Relaxed surfaces of Gd2W2O9 (P21/c)

Miller indices refer to the conventional cell with roughly a = 7.7 Å, b = 9.8 Å, c = 9.3 Å, beta = 108.2°. A slab's termination, or an adsorbate's site, needn't be the most stable one. Unless it was free, the lattice is the bulk crystal's, which may come from another functional.

A (102) slab (24 Gd, 108 O and 24 W atoms), relaxed in r2SCAN with the first 48 atoms held:
156
Lattice="9.7256 0 0 0 19.9844 0 0 0 25.1725" pbc="T T F"
O 7.027 7.433 6.208
O 7.559 17.424 6.208
O 5.781 4.557 6.788
O 8.804 14.549 6.786
O 3.931 1.804 6.871
O 1.119 9.108 6.896
O 0.929 11.794 6.872
O 3.737 19.1 6.896
O 3.849 8.022 7.078
O 1.009 18.014 7.081
O 8.757 3.473 7.189
O 5.828 13.464 7.189
O 2.591 4.12 7.555
O 2.267 14.11 7.557
O 1.657 0.754 7.782
O 3.201 10.742 7.784
W 7.033 4.034 7.917
Gd 4.151 5.861 7.943
W 7.227 7.704 7.885
O 6.976 9.571 7.886
W 7.551 14.027 7.916
Gd 0.706 15.851 7.945
W 7.359 17.698 7.885
O 7.609 19.564 7.885
O 7.986 5.748 8.004
W 2.396 8.585 7.979
O 6.598 15.738 8.003
W 2.463 18.573 7.981
Gd 9.072 1.417 8.124
O 6.773 2.192 8.091
W 2.722 2.316 8.054
Gd 5.515 11.409 8.127
O 7.811 12.184 8.091
W 2.136 12.307 8.056
Gd 5.343 0.387 8.24
Gd 9.24 10.379 8.241
O 1.909 6.84 8.276
O 2.95 16.83 8.275
Gd 0.412 4.937 8.382
Gd 4.448 14.927 8.383
O 8.878 8.043 8.711
O 5.707 18.034 8.71
O 5.807 7.168 8.884
O 8.776 17.16 8.885
O 1.016 2.82 9.067
O 3.844 12.81 9.066
O 3.838 2.151 9.433
O 1.02 12.144 9.434
O 6.028 4.514 9.416
O 8.557 14.506 9.415
O 1.348 9.376 9.521
O 3.511 19.367 9.52
O 3.668 8.702 9.722
O 1.191 18.694 9.721
O 8.404 3.803 9.789
O 6.181 13.794 9.789
O 3.646 5.846 10.2
O 1.213 15.838 10.2
O 8.812 1.172 10.34
O 5.771 11.163 10.341
O 5.853 0.337 10.507
O 8.732 10.329 10.508
O 0.812 5.202 10.612
O 4.047 15.193 10.612
O 7.593 6.242 10.974
Gd 9.277 8.063 10.979
O 6.992 16.234 10.973
Gd 5.307 18.055 10.979
W 7.281 4.438 11.157
W 2.621 9.281 11.154
W 7.304 14.429 11.156
W 2.237 19.274 11.154
O 1.994 1.09 11.258
O 6.649 2.532 11.327
Gd 0.517 2.862 11.343
Gd 5.38 7.134 11.322
O 1.786 7.464 11.34
O 2.864 11.082 11.258
O 7.936 12.522 11.326
Gd 4.342 12.851 11.344
Gd 9.205 17.124 11.324
O 3.074 17.456 11.34
O 6.857 8.904 11.409
O 7.728 18.897 11.408
W 7.485 0.713 11.511
W 2.417 5.557 11.51
W 7.099 10.705 11.512
W 2.442 15.548 11.51
Gd 4.415 1.931 11.686
O 2.73 3.753 11.693
Gd 0.444 11.923 11.688
O 2.129 13.745 11.693
O 5.676 4.795 12.056
O 8.91 14.785 12.054
O 0.989 9.657 12.159
O 3.87 19.651 12.158
O 3.95 8.823 12.324
O 0.909 18.814 12.324
O 8.511 4.149 12.466
O 6.076 14.14 12.466
O 8.532 1.292 12.944
O 3.541 6.193 12.878
O 6.052 11.286 12.942
O 1.319 16.184 12.877
O 6.212 0.619 13.145
O 8.372 10.612 13.147
O 8.701 7.845 13.234
O 5.883 17.835 13.232
O 1.164 5.481 13.253
O 3.695 15.472 13.251
O 5.878 7.177 13.6
O 8.706 17.166 13.599
O 0.945 2.827 13.782
O 3.915 12.817 13.782
O 4.016 1.953 13.954
O 0.844 11.944 13.957
Gd 5.274 5.059 14.283
Gd 9.311 15.049 14.283
O 6.775 3.157 14.388
Gd 0.481 9.608 14.426
O 7.813 13.149 14.389
Gd 4.38 19.601 14.424
Gd 4.206 8.577 14.538
Gd 0.651 18.57 14.54
W 7.584 7.681 14.612
O 1.91 7.802 14.576
W 7.001 17.67 14.61
O 2.95 17.795 14.575
W 7.261 1.413 14.685
Gd 9.016 4.136 14.721
O 3.124 4.248 14.663
W 7.325 11.404 14.686
Gd 5.57 14.127 14.722
O 1.737 14.239 14.663
W 2.689 15.953 14.749
O 2.114 0.424 14.778
W 2.365 2.29 14.779
W 2.17 5.96 14.751
O 2.746 10.415 14.781
W 2.496 12.282 14.782
O 6.518 9.244 14.884
O 8.067 19.234 14.882
O 7.455 5.877 15.11
O 7.131 15.867 15.111
O 3.894 6.522 15.478
O 0.966 16.515 15.477
O 8.714 1.972 15.586
O 5.872 11.968 15.586
O 5.984 0.888 15.768
O 8.792 8.195 15.796
O 8.599 10.882 15.772
O 5.794 18.184 15.794
O 0.917 5.438 15.881
O 3.941 15.431 15.879
O 2.17 2.559 16.457
O 2.7 12.555 16.458
